Relaxed point defects in YCaGaGeO6 (P21)

Each is one defect in a periodic cell, named by the atoms that it adds and removes. Nearby atoms may have rearranged, and its site needn't be the most stable one. Unless it was free, the lattice is the bulk crystal's, which may come from another functional.

One interstitial H atom (Ca8Ga8Ge8HO48Y8, charge -1), loosely relaxed in r2SCAN+rVV10:
81
Lattice="-10.5161 0 -0.009 -5.2514 5.385 -7.5102 -5.2514 -5.385 -7.5102" pbc="T T T"
Ge -9.242 -0.024 -13.164
Ge -14.419 -0.018 -13.122
O -15.903 1.037 -12.958
O -10.797 1.01 -12.898
H -17.764 1.485 -11.899
Ca -17.023 -0.296 -11.325
Ca -11.723 -0.296 -11.258
O -8.876 -0.043 -11.331
O -13.974 0.113 -11.318
Ca -14.513 2.435 -11.3
Ca -9.159 2.378 -11.268
O -17.485 -2.676 -11.236
O -12.213 -2.607 -11.223
O -15.534 -1.616 -9.675
O -16.086 1.146 -9.749
O -10.81 1.085 -9.657
O -10.226 3.712 -9.665
O -10.284 -1.661 -9.587
O -15.413 3.693 -9.591
Ga -14.478 0.043 -9.468
Ge -17.064 -2.673 -9.404
Ge -11.825 -2.705 -9.4
Ga -9.204 0.001 -9.442
Ge -11.792 2.693 -9.425
Ge -17.049 2.789 -9.42
O -13.357 -3.791 -9.054
O -8.075 1.607 -9.055
O -8.066 -3.781 -8.984
O -7.638 -1.159 -9.017
O -12.899 -1.148 -9.019
O -13.311 1.58 -8.995
O -12.839 4.243 -8.98
O -7.638 4.256 -8.817
Y -14.38 -2.359 -7.568
O -11.353 2.548 -7.556
O -6.105 2.523 -7.555
Y -11.876 -5.048 -7.49
Y -6.619 -5.042 -7.48
O -11.447 -2.792 -7.508
O -6.085 -2.77 -7.535
Y -9.215 -2.423 -7.479
O -14.927 -0.092 -7.513
O -9.634 -0.137 -7.503
Y -11.866 0.266 -7.518
Y -6.64 0.299 -7.547
Y -14.396 2.96 -7.529
Y -9.131 2.975 -7.516
O -14.974 5.157 -7.514
O -9.653 5.238 -7.489
O -13.554 -3.916 -6.268
O -8.119 1.522 -6.056
O -8.1 -3.841 -6.047
O -12.978 -1.116 -6.03
O -7.688 -1.112 -6.044
O -13.362 1.505 -6.035
O -12.931 4.275 -6.035
O -7.665 4.272 -6.007
Ga -6.542 -2.681 -5.576
Ge -9.2 -0.024 -5.614
Ge -3.971 -0.009 -5.6
Ga -11.799 2.713 -5.628
Ga -6.554 2.673 -5.604
O -10.711 1.069 -5.45
Ga -11.906 -2.726 -5.377
O -10.224 -1.614 -5.406
O -5.525 1.013 -5.417
O -4.951 3.732 -5.414
O -10.187 3.771 -5.372
O -4.937 -1.614 -5.35
Ca -11.848 0.074 -3.801
O -8.762 0.118 -3.816
O -3.597 0.199 -3.784
O -7.01 -2.558 -3.707
Ca -6.474 -0.252 -3.728
Ca -9.23 2.437 -3.747
Ca -4.009 2.495 -3.731
O -12.289 -2.011 -3.552
O -10.785 1.12 -2.102
O -5.558 1.092 -2.078
Ga -9.202 -0.024 -1.929
Ga -3.937 -0.014 -1.903

One interstitial H atom (Ca8Ga8Ge8HO48Y8, atomic moments summing to 0.7 μB), loosely relaxed in r2SCAN+rVV10:
81
Lattice="-10.5161 0 -0.009 -5.2514 5.385 -7.5102 -5.2514 -5.385 -7.5102" pbc="T T T"
Ge -14.464 0.01 -13.128
Ge -9.203 -0.01 -13.126
O -10.749 1.045 -12.891
O -16.011 1.059 -12.891
H -17.84 1.401 -11.428
Ca -16.947 -0.403 -11.276
Ca -11.753 -0.267 -11.273
O -8.817 -0.014 -11.317
O -14.022 0.115 -11.323
Ca -14.516 2.44 -11.278
Ca -9.287 2.407 -11.269
O -17.495 -2.672 -11.233
O -12.241 -2.579 -11.231
O -15.526 -1.645 -9.657
O -16.08 1.12 -9.7
O -10.807 1.101 -9.668
O -10.258 3.741 -9.652
O -10.272 -1.651 -9.621
O -15.502 3.744 -9.634
Ga -14.465 0.019 -9.451
Ge -17.067 -2.706 -9.412
Ge -11.813 -2.693 -9.42
Ga -9.2 0.002 -9.444
Ge -17.067 2.729 -9.427
Ge -11.809 2.699 -9.426
O -13.331 -3.789 -9.004
O -8.067 -3.8 -8.983
O -12.892 -1.152 -9.005
O -7.623 -1.164 -9.002
O -13.33 1.594 -9.007
O -8.081 1.612 -9.029
O -12.877 4.235 -8.991
O -7.633 4.249 -8.957
O -11.357 2.565 -7.556
O -6.114 2.569 -7.554
Y -11.883 -5.068 -7.508
Y -6.611 -5.08 -7.498
O -11.373 -2.808 -7.54
O -6.098 -2.812 -7.534
Y -14.393 -2.383 -7.53
Y -9.147 -2.394 -7.519
O -14.929 -0.118 -7.51
O -9.639 -0.12 -7.505
Y -11.87 0.297 -7.536
Y -6.628 0.312 -7.532
Y -14.404 2.993 -7.532
Y -9.138 3.001 -7.526
O -14.9 5.265 -7.493
O -9.667 5.265 -7.487
O -12.951 -1.086 -6.065
O -13.388 1.533 -6.064
O -8.131 1.543 -6.055
O -13.403 -3.838 -6.046
O -8.13 -3.844 -6.042
O -7.677 -1.094 -6.047
O -12.939 4.279 -6.043
O -7.694 4.289 -6.031
Ga -11.816 -2.656 -5.593
Ga -6.558 -2.678 -5.591
Ge -9.196 0.002 -5.623
Ge -3.957 0.006 -5.617
Ga -11.819 2.689 -5.619
Ga -6.566 2.696 -5.601
O -10.192 -1.59 -5.4
O -4.945 -1.595 -5.374
O -5.508 1.044 -5.408
O -10.739 1.053 -5.422
O -10.214 3.789 -5.379
O -4.963 3.776 -5.42
Ca -6.49 -0.253 -3.764
Ca -11.786 -0.129 -3.772
O -8.76 0.126 -3.816
O -3.536 0.153 -3.81
Ca -9.248 2.434 -3.767
Ca -4.011 2.47 -3.765
O -7.001 -2.567 -3.718
O -12.271 -2.352 -3.713
O -10.794 1.102 -2.123
O -5.561 1.099 -2.135
Ga -9.196 0.005 -1.938
Ga -3.954 0.012 -1.932
